Relaxed surfaces of WIrB4 (P-6m2)

Miller indices refer to the conventional cell with roughly a = 2.9 Å, c = 7.6 Å. A slab's termination, or an adsorbate's site, needn't be the most stable one. Unless it was free, the lattice is the bulk crystal's, which may come from another functional.

A (0001) slab (8 B, 2 Ir and 2 W atoms), relaxed in RPBE with the first 6 atoms held:
12
Lattice="2.9765 0 0 -1.4882 2.5777 0 0 0 28.2215" pbc="T T F"
Ir 0 1.718 6.254
B 0 0 7.613
B 0 1.718 8.364
W 0 0 9.873
B 0 1.718 11.415
B 0 0 12.096
Ir 0 1.718 13.608
B 0 0 15.169
B 0 1.718 15.828
W 0 0 17.37
B 0 1.718 19.063
B 0 0 19.5

A (0001) slab with O added as an adsorbate (56 B, 14 Ir, 1 O and 14 W atoms), relaxed in RPBE with the first 42 atoms held:
85
Lattice="-1.4882 7.7331 0 -7.4412 2.5777 0 0 0 28.2215" pbc="T T F"
Ir -2.976 1.718 6.254
Ir -7.441 4.296 6.254
Ir -4.465 4.296 6.254
Ir -1.488 4.296 6.254
Ir -5.953 6.874 6.254
Ir -2.976 6.874 6.254
Ir -7.441 9.452 6.254
B 0 0 7.613
B -4.465 2.578 7.613
B -1.488 2.578 7.613
B -5.953 5.155 7.613
B -2.976 5.155 7.613
B -7.441 7.733 7.613
B -4.465 7.733 7.613
B -2.976 1.718 8.364
B -7.441 4.296 8.364
B -4.465 4.296 8.364
B -1.488 4.296 8.364
B -5.953 6.874 8.364
B -2.976 6.874 8.364
B -7.441 9.452 8.364
W 0 0 9.873
W -4.465 2.578 9.873
W -1.488 2.578 9.873
W -5.953 5.155 9.873
W -2.976 5.155 9.873
W -7.441 7.733 9.873
W -4.465 7.733 9.873
B -2.976 1.718 11.415
B -7.441 4.296 11.415
B -4.465 4.296 11.415
B -1.488 4.296 11.415
B -5.953 6.874 11.415
B -2.976 6.874 11.415
B -7.441 9.452 11.415
B 0 0 12.096
B -4.465 2.578 12.096
B -1.488 2.578 12.096
B -5.953 5.155 12.096
B -2.976 5.155 12.096
B -7.441 7.733 12.096
B -4.465 7.733 12.096
Ir -2.971 1.71 13.62
Ir -7.436 4.307 13.635
Ir -4.472 4.301 13.612
Ir -1.486 4.289 13.623
Ir -5.961 6.873 13.63
Ir -2.97 6.875 13.597
Ir -7.442 9.454 13.618
B -0.009 0.014 15.142
B -4.464 2.589 15.149
B -2.977 5.157 15.145
B -1.478 2.574 15.183
B -5.957 5.15 15.194
B -7.443 7.72 15.159
B -4.456 7.737 15.154
B -2.975 1.729 15.84
B -4.457 4.291 15.838
B -1.486 4.297 15.841
B -2.992 6.871 15.809
B -7.44 9.448 15.813
B -7.439 4.294 15.883
B -5.945 6.874 15.851
W -4.504 2.537 17.322
W -2.95 5.177 17.314
W -4.465 7.763 17.321
W -1.508 2.611 17.402
W -5.938 5.178 17.411
W -7.435 7.766 17.368
W -8.912 10.273 17.373
B -7.493 4.201 18.929
B -3.071 1.635 19.031
B -4.456 4.244 19.04
B -5.967 6.997 19.014
B -2.913 3.396 19.107
B -1.487 4.435 19.095
B -4.525 5.992 19.105
B -7.402 9.452 19.084
B -2.99 6.852 19.26
B -4.435 2.544 19.547
B -3.018 5.114 19.582
B -4.512 7.714 19.577
B -1.49 7.69 19.628
B -7.444 7.77 19.551
O -7.443 3.833 20.258

A (0001) slab (56 B, 14 Ir and 14 W atoms), relaxed in RPBE with the first 42 atoms held:
84
Lattice="-1.4882 7.7331 0 -7.4412 2.5777 0 0 0 28.2215" pbc="T T F"
Ir -2.976 1.718 6.254
Ir -7.441 4.296 6.254
Ir -4.465 4.296 6.254
Ir -1.488 4.296 6.254
Ir -5.953 6.874 6.254
Ir -2.976 6.874 6.254
Ir -7.441 9.452 6.254
B 0 0 7.613
B -4.465 2.578 7.613
B -1.488 2.578 7.613
B -5.953 5.155 7.613
B -2.976 5.155 7.613
B -7.441 7.733 7.613
B -4.465 7.733 7.613
B -2.976 1.718 8.364
B -7.441 4.296 8.364
B -4.465 4.296 8.364
B -1.488 4.296 8.364
B -5.953 6.874 8.364
B -2.976 6.874 8.364
B -7.441 9.452 8.364
W 0 0 9.873
W -4.465 2.578 9.873
W -1.488 2.578 9.873
W -5.953 5.155 9.873
W -2.976 5.155 9.873
W -7.441 7.733 9.873
W -4.465 7.733 9.873
B -2.976 1.718 11.415
B -7.441 4.296 11.415
B -4.465 4.296 11.415
B -1.488 4.296 11.415
B -5.953 6.874 11.415
B -2.976 6.874 11.415
B -7.441 9.452 11.415
B 0 0 12.096
B -4.465 2.578 12.096
B -1.488 2.578 12.096
B -5.953 5.155 12.096
B -2.976 5.155 12.096
B -7.441 7.733 12.096
B -4.465 7.733 12.096
Ir -2.971 1.712 13.624
Ir -7.432 4.311 13.634
Ir -4.471 4.303 13.615
Ir -1.492 4.293 13.628
Ir -5.964 6.871 13.634
Ir -2.974 6.88 13.592
Ir -7.439 9.449 13.612
B -0.007 0.011 15.132
B -4.459 2.595 15.145
B -2.985 5.16 15.149
B -1.475 2.573 15.195
B -5.955 5.152 15.196
B -7.443 7.715 15.16
B -4.462 7.739 15.156
B -2.97 1.738 15.845
B -4.463 4.293 15.844
B -2.993 6.866 15.801
B -7.437 9.449 15.799
B -7.445 4.297 15.878
B -1.493 4.283 15.85
B -5.947 6.886 15.855
W -4.513 2.553 17.317
W -2.95 5.182 17.32
W -1.476 7.673 17.325
W -4.464 7.778 17.33
W -1.498 2.6 17.401
W -7.442 7.771 17.375
W -5.952 5.184 17.459
B -7.236 4.123 18.932
B -3.078 1.654 19.039
B -5.973 7.021 19.037
B -2.914 3.412 19.107
B -4.471 4.269 19.06
B -1.497 4.464 19.115
B -4.502 6.041 19.121
B -7.434 9.492 19.09
B -2.967 6.902 19.31
B -4.448 2.566 19.545
B -0.053 0.077 19.571
B -3.024 5.134 19.6
B -4.521 7.75 19.597
B -7.453 7.803 19.56
